Relaxed point defects in CuAlCd2Te4 (I-42m)

Each is one defect in a periodic cell, named by the atoms that it adds and removes. Nearby atoms may have rearranged, and its site needn't be the most stable one. Unless it was free, the lattice is the bulk crystal's, which may come from another functional.

One interstitial H atom (Al6Cd12Cu6HTe24, charge +1), relaxed in r2SCAN:
49
Lattice="3.1349 -9.4046 -6.3306 3.1349 9.4046 -6.3306 9.4046 -3.1349 6.3306" pbc="T T T"
Cd 6.282 -3.157 -9.507
Cd 9.506 -0.134 -9.386
Cd 6.134 3.253 -9.375
Te 4.679 -4.681 -7.755
Te 7.82 -1.605 -7.733
Te 4.667 1.554 -7.736
Al 6.39 -6.155 -6.426
Cu 3.142 -3.115 -6.331
Cu 9.42 -3.125 -6.34
Al 6.271 0.004 -6.313
Al 12.531 0.003 -6.298
Al 6.262 6.26 -6.302
H 3.911 -8.548 -5.779
Te 7.891 -4.652 -4.887
Te 14.051 -4.742 -4.868
Te 4.682 -1.576 -4.91
Te 10.945 -1.576 -4.914
Te 7.863 1.582 -4.92
Te 4.68 4.673 -4.918
Te 4.922 -7.605 -4.681
Cd 9.43 -6.277 -3.158
Cd 6.264 -3.109 -3.166
Cd 12.495 -3.12 -3.156
Cd 3.136 0.027 -3.187
Cd 9.397 0.004 -3.161
Cd 6.285 3.132 -3.188
Cd 12.505 3.135 -3.175
Cd 9.393 6.242 -3.169
Te 10.966 -10.952 -1.443
Te 7.842 -7.814 -1.402
Te 4.728 -4.693 -1.397
Te 10.98 -4.717 -1.407
Te 1.577 -1.564 -1.439
Te 7.823 -1.552 -1.418
Te 4.735 1.548 -1.432
Te 10.985 1.547 -1.418
Te 7.814 4.709 -1.42
Cu 12.256 6.001 -0.254
Cu 6.272 -6.269 0.002
Al 9.396 -3.135 -0.001
Cu 6.278 -0.004 -0.004
Cu 12.534 -0.003 -0.005
Al 9.371 3.099 -0.016
Te 10.986 -7.796 1.408
Te 7.812 -4.714 1.411
Te 4.731 -1.557 1.407
Te 10.986 -1.553 1.405
Te 7.808 1.531 1.422
Cd 9.431 0.001 3.137

One interstitial H atom (Al6Cd12Cu6HTe24, charge -1), loosely relaxed in r2SCAN:
49
Lattice="3.1349 -9.4046 -6.3306 3.1349 9.4046 -6.3306 9.4046 -3.1349 6.3306" pbc="T T T"
Cd 6.255 -3.223 -9.493
Te 7.856 -1.572 -7.808
Te 4.689 1.57 -7.808
Te 4.646 -4.708 -7.731
Cu 9.374 -3.119 -6.357
Al 6.273 -0.009 -6.387
Al 6.255 -6.268 -6.326
Al 5.817 6.728 -5.966
Cu 3.93 8.658 -5.716
Te 4.699 -1.578 -4.965
Te 10.944 -1.555 -4.966
Te 7.832 1.599 -4.967
Te 4.678 -7.799 -4.878
Te 14.126 -4.733 -4.921
Te 7.806 -4.644 -4.916
Te 4.608 4.58 -4.931
H 4.888 7.646 -4.886
Cd 3.188 0.094 -3.287
Cd 6.33 -9.342 -3.171
Cd 9.367 -6.236 -3.188
Cd 12.542 -3.115 -3.242
Cd 9.376 0.004 -3.226
Cd 6.268 3.137 -3.195
Cd 3.169 -6.15 -3.104
Cd 6.137 -3.209 -3.106
Te 1.527 -1.517 -1.713
Te 10.971 -4.676 -1.461
Te 7.801 -1.552 -1.49
Te 10.955 1.559 -1.471
Te 7.808 4.735 -1.451
Te 10.964 -10.957 -1.353
Te 7.766 -7.703 -1.39
Te 4.709 1.572 -1.432
Te 4.503 -4.524 -1.287
Al 9.367 -9.344 -0.079
Cu 6.12 -6.126 -0.085
Cu 12.495 -0.047 -0.079
Cu 12.499 -6.243 -0.021
Al 9.363 -3.118 -0.04
Cu 6.33 0.042 -0.045
Al 9.396 3.152 -0.037
Te 10.96 -7.815 1.387
Te 7.737 -4.66 1.366
Te 10.918 -1.51 1.372
Te 4.805 -1.445 1.422
Te 7.815 1.596 1.403
Cd 9.299 -6.286 3.04
Cd 6.287 -3.043 3.195
Cd 9.325 -0.012 3.186

One interstitial H atom (Al16Cd32Cu16HTe64, atomic moments summing to 0.7 μB), relaxed in r2SCAN:
129
Lattice="12.5395 12.5395 0 -12.5395 12.5395 0 0 12.5395 12.6612" pbc="T T T"
Cu -0.001 6.276 0.003
Cu 6.268 6.277 0
Al -3.139 9.419 0
Al 3.134 9.411 0.001
Cu -0.002 12.55 0
Cu 6.272 12.546 0.001
Al 2.917 22.173 0.117
Cu 0.563 24.529 0.347
H 1.597 23.499 1.034
Te -1.549 4.716 1.412
Te -4.714 7.834 1.413
Te 1.562 7.829 1.421
Te -7.795 11.044 1.426
Te -1.546 10.993 1.415
Te 4.725 10.987 1.416
Te -4.707 14.108 1.425
Te 1.559 14.1 1.417
Te 7.832 14.099 1.412
Te -7.807 17.257 1.419
Te -1.553 17.262 1.416
Te 4.721 17.265 1.406
Te 1.51 20.345 1.422
Te -4.706 20.357 1.419
Te -10.905 14.108 1.468
Te -1.558 23.456 1.458
Cd -3.142 6.263 3.15
Cd 6.263 15.669 3.149
Cd 3.138 18.81 3.148
Cd -0.008 9.395 3.161
Cd -9.331 12.546 3.236
Cd -3.132 12.531 3.165
Cd 3.137 12.534 3.16
Cd 9.413 12.55 3.155
Cd -6.264 15.669 3.182
Cd -0.004 15.666 3.161
Cd 12.513 15.664 3.162
Cd -9.404 18.8 3.166
Cd -3.134 18.795 3.181
Cd -6.272 21.93 3.162
Cd -0.011 21.866 3.228
Cd 6.256 21.935 3.151
Te -1.595 7.851 4.908
Te -4.712 10.973 4.898
Te 1.57 10.967 4.904
Te -1.604 14.14 4.912
Te 4.684 14.126 4.908
Te -10.958 17.209 4.898
Te -4.695 17.234 4.937
Te 1.566 17.249 4.898
Te 7.842 17.232 4.901
Te -7.855 20.389 4.914
Te 4.675 20.398 4.908
Te -4.672 23.492 4.894
Te 1.579 23.498 4.909
Te -1.585 26.655 4.918
Te -7.831 14.161 4.981
Te -1.62 20.368 4.978
Al 0.003 6.258 6.304
Cu -3.163 9.408 6.3
Cu 3.135 9.415 6.313
Al 6.292 12.542 6.302
Al -0.007 12.554 6.312
Cu 3.142 15.709 6.301
Cu 9.404 15.682 6.319
Al 6.27 18.817 6.319
Cu 3.137 21.953 6.332
Al 0.012 25.076 6.334
Al -6.246 12.556 6.367
Cu -3.133 15.687 6.356
Al -6.272 18.82 6.357
Al -0.006 18.794 6.367
Cu -3.152 21.951 6.368
Cu 3.139 28.246 6.374
Te -1.635 10.996 7.706
Te 1.559 14.183 7.705
Te 4.697 17.237 7.744
Te -10.935 20.362 7.709
Te 7.856 20.394 7.741
Te -7.807 23.486 7.713
Te -4.674 26.662 7.736
Te -1.572 29.767 7.74
Te -4.656 14.131 7.792
Te -1.574 17.21 7.797
Te -7.859 17.269 7.795
Te -4.711 20.412 7.787
Te 1.594 20.391 7.752
Te -1.569 23.503 7.756
Te 4.7 23.503 7.755
Te 1.593 26.66 7.753
Cd 12.423 21.848 9.348
Cd 3.231 12.652 9.351
Cd -6.267 15.685 9.51
Cd -3.157 18.797 9.509
Cd 3.131 18.794 9.499
Cd 9.393 18.785 9.48
Cd 0.002 21.928 9.502
Cd 6.272 21.932 9.497
Cd -3.138 25.066 9.494
Cd 3.138 25.067 9.503
Cd -6.255 28.212 9.482
Cd 0.003 28.204 9.492
Cd -3.085 12.574 9.563
Cd -0.042 15.607 9.565
Cd -9.368 18.881 9.572
Cd -6.344 21.891 9.572
Te -10.944 23.484 10.9
Te 1.543 17.254 11.247
Te -1.565 20.367 11.247
Te 4.709 20.366 11.243
Te -4.728 23.528 11.238
Te 1.543 23.529 11.249
Te 7.818 23.528 11.243
Te -7.811 26.641 11.237
Te -1.563 26.64 11.24
Te 4.71 26.64 11.246
Te -4.728 29.801 11.245
Te 1.548 29.8 11.234
Te -1.563 32.891 11.228
Te -4.735 17.269 11.271
Te -1.485 14.017 11.373
Te -7.934 20.47 11.377
Al -3.116 15.66 12.637
Al 3.153 15.692 12.647
Cu -6.315 18.865 12.647
Al 9.394 21.93 12.641
Cu -0.012 31.335 12.645
Cu -6.244 25.101 12.657
Al -3.135 28.222 12.658
Al 3.129 28.224 12.658
